Relaxed surfaces of Ge2LiMn3Te6 (C2/m)

Miller indices refer to the conventional cell with roughly a = 7.2 Å, b = 12.4 Å, c = 7.2 Å, beta = 109.5°. A slab's termination, or an adsorbate's site, needn't be the most stable one. Unless it was free, the lattice is the bulk crystal's, which may come from another functional.

A (131) slab (8 Ge, 4 Li, 12 Mn and 24 Te atoms, net moment 56 μB), relaxed in r2SCAN with the first 24 atoms held:
48
Lattice="9.2685 0 0 3.7565 11.127 0 0 0 23.164" pbc="T T F"
Ge 7.874 0.471 10.124
Te 5.09 1.384 10.08
Mn 2.327 2.323 10.118
Ge 6.048 4.176 10.113
Te 3.189 5.035 10.067
Te 7.023 6.962 10.127
Li 4.205 7.887 10.118
Te 10.656 8.812 10.11
Mn 7.956 9.729 10.081
Te 8.832 3.262 10.157
Mn 9.722 6.044 10.156
Te 5.222 10.738 10.17
Li 5.103 1.406 13.046
Te 2.285 2.332 13.037
Mn 8.854 3.249 13.008
Te 9.744 6.031 13.007
Mn 6.981 6.97 13.046
Ge 10.702 8.823 13.04
Te 7.842 9.682 12.994
Te 7.921 0.481 13.054
Te 6.119 4.258 13.097
Ge 3.26 5.117 13.051
Te 4.218 7.909 13.084
Mn 5.108 10.691 13.083
Te 4.162 7.838 7.009
Te 7.752 0.341 7.113
Te 2.418 2.321 7.127
Te 5.926 4.171 7.144
Te 9.923 6.124 7.221
Te 7.966 9.775 7.167
Li 8.855 3.278 7.266
Mn 3.294 5.129 7.327
Mn 10.706 8.799 7.345
Mn 5.051 1.392 7.356
Ge 6.837 6.987 7.359
Ge 5.128 10.695 7.38
Mn 7.87 0.494 15.819
Ge 2.47 2.306 15.805
Mn 6.014 4.164 15.837
Mn 4.257 7.901 15.808
Ge 7.936 9.725 15.784
Te 8.653 3.169 15.943
Li 9.721 6.015 15.898
Te 3.382 5.122 16.02
Te 6.89 6.973 16.037
Te 5.098 10.645 15.997
Te 10.825 8.952 16.051
Te 5.146 1.455 16.155

A (10-1) slab (8 Ge, 4 Li, 12 Mn and 24 Te atoms, net moment 56 μB), relaxed in r2SCAN with the first 24 atoms held:
48
Lattice="8.2737 0 0 0 12.4275 0 0 0 23.2692" pbc="T T F"
Te 4.196 6.214 10.076
Li 2.055 0 10.167
Mn 6.192 0 10.167
Te 4.157 2.093 10.152
Te 8.227 2.093 10.182
Ge 2.055 4.135 10.167
Mn 6.192 4.089 10.167
Ge 2.055 8.293 10.167
Mn 6.192 8.338 10.167
Te 4.157 10.335 10.152
Te 8.227 10.335 10.182
Te 8.187 6.214 10.257
Te 6.251 0 13.012
Ge 4.11 2.079 13.103
Mn 8.247 2.125 13.103
Te 2.008 4.121 13.118
Te 6.212 4.121 13.088
Li 4.11 6.214 13.103
Mn 8.247 6.214 13.103
Te 2.008 8.306 13.118
Te 6.212 8.306 13.088
Ge 4.11 10.348 13.103
Mn 8.247 10.303 13.103
Te 1.969 0 13.193
Te 2.18 0 7.053
Te 2.163 4.094 7.152
Te 6.112 4.093 7.19
Te 2.163 8.334 7.152
Te 6.112 8.334 7.19
Te 6.04 0 7.284
Li 8.221 6.214 7.338
Ge 0.098 2.104 7.4
Mn 4.125 2.093 7.378
Mn 4.205 6.214 7.38
Ge 0.098 10.323 7.4
Mn 4.125 10.335 7.378
Mn 1.96 0 15.89
Li 6.217 0 15.932
Mn 2.04 4.121 15.891
Ge 6.067 4.109 15.869
Mn 2.04 8.307 15.891
Ge 6.067 8.318 15.869
Te 0.125 6.214 15.985
Te 0.052 2.121 16.079
Te 4.001 2.12 16.118
Te 0.052 10.307 16.079
Te 4.001 10.308 16.118
Te 3.985 6.214 16.217

A (001) slab (8 Ge, 4 Li, 12 Mn and 24 Te atoms, net moment 56 μB), relaxed in r2SCAN:
48
Lattice="7.1731 0 0 -0.0116 12.4174 0 0 0 27.8368" pbc="T T F"
Ge 5.262 5.093 7.415
Ge 1.724 11.51 7.386
Li 5.341 9.366 7.798
Te 2.835 9.383 8.728
Te 6.503 7.147 8.754
Te 2.944 1.014 8.876
Te 6.509 3.188 8.917
Te 6.615 11.443 8.936
Te 3.029 5.173 9.036
Mn 0.673 1.067 10.528
Mn 4.229 3.169 10.542
Mn 0.446 5.189 10.532
Mn 4.235 7.206 10.5
Mn 0.596 9.398 10.525
Mn 3.972 11.375 10.468
Te 5.337 1.115 12.116
Te 1.733 7.295 12.064
Te 5.286 9.315 12.055
Te 1.791 3.112 12.151
Te 5.386 5.233 12.29
Te 1.756 11.388 12.259
Ge 3.016 1.11 13.917
Ge 6.578 3.089 13.92
Li 2.996 5.26 13.911
Ge 6.61 7.256 13.93
Ge 2.973 9.359 13.907
Li 6.587 11.356 13.926
Te 4.196 11.382 15.546
Te 0.653 5.228 15.577
Te 0.63 1.086 15.686
Te 4.258 3.084 15.721
Te 4.296 7.3 15.782
Te 0.676 9.321 15.772
Mn 5.365 1.029 17.295
Mn 1.748 3.131 17.308
Mn 1.814 7.218 17.312
Mn 5.348 9.409 17.336
Mn 1.963 11.426 17.305
Mn 5.611 5.24 17.369
Te 6.553 11.443 18.801
Te 3.086 1.01 18.919
Te 2.967 5.172 18.9
Te 6.65 3.184 18.961
Te 6.748 7.233 19.109
Te 3.079 9.469 19.083
Li 4.242 7.249 20.038
Ge 4.321 11.522 20.422
Ge 0.686 5.105 20.451

A (111) slab (6 Ge, 3 Li, 9 Mn and 18 Te atoms, net moment 42 μB), relaxed in r2SCAN:
36
Lattice="7.1731 0 0 2.3818 10.7222 0 0 0 24.797" pbc="T T F"
Te 3.225 1.236 7.06
Ge 2.015 3.997 7.237
Te 7.803 6.912 7.162
Mn 6.778 9.453 7.557
Te 4.133 5.216 8.437
Te 9.2 10.384 8.411
Li 5.316 2.348 8.593
Mn 2.849 7.716 8.61
Ge 2.078 0.839 9.491
Te 7.833 3.506 9.579
Mn 6.772 6.227 9.701
Te 5.306 8.779 9.736
Mn 3.002 4.55 10.999
Ge 7.984 9.932 10.975
Te 4.191 1.91 11.217
Te 1.824 7.235 11.151
Te 5.498 5.503 12.189
Mn 6.568 2.956 12.399
Li 4.172 8.317 12.399
Te 0.464 0.409 12.608
Te 1.771 4.002 13.58
Te 6.52 9.399 13.646
Mn 2.961 1.362 13.798
Ge 7.533 6.702 13.822
Te 3.038 7.855 15.061
Mn 8.745 10.407 15.096
Te 5.303 2.405 15.218
Ge 3.885 5.073 15.307
Li 7.82 3.564 16.204
Mn 5.495 8.918 16.187
Te 1.83 0.696 16.36
Te 6.318 6.25 16.386
Mn 8.739 7.181 17.24
Ge 3.948 1.914 17.56
Te 7.715 9.722 17.635
Te 2.738 4.675 17.737
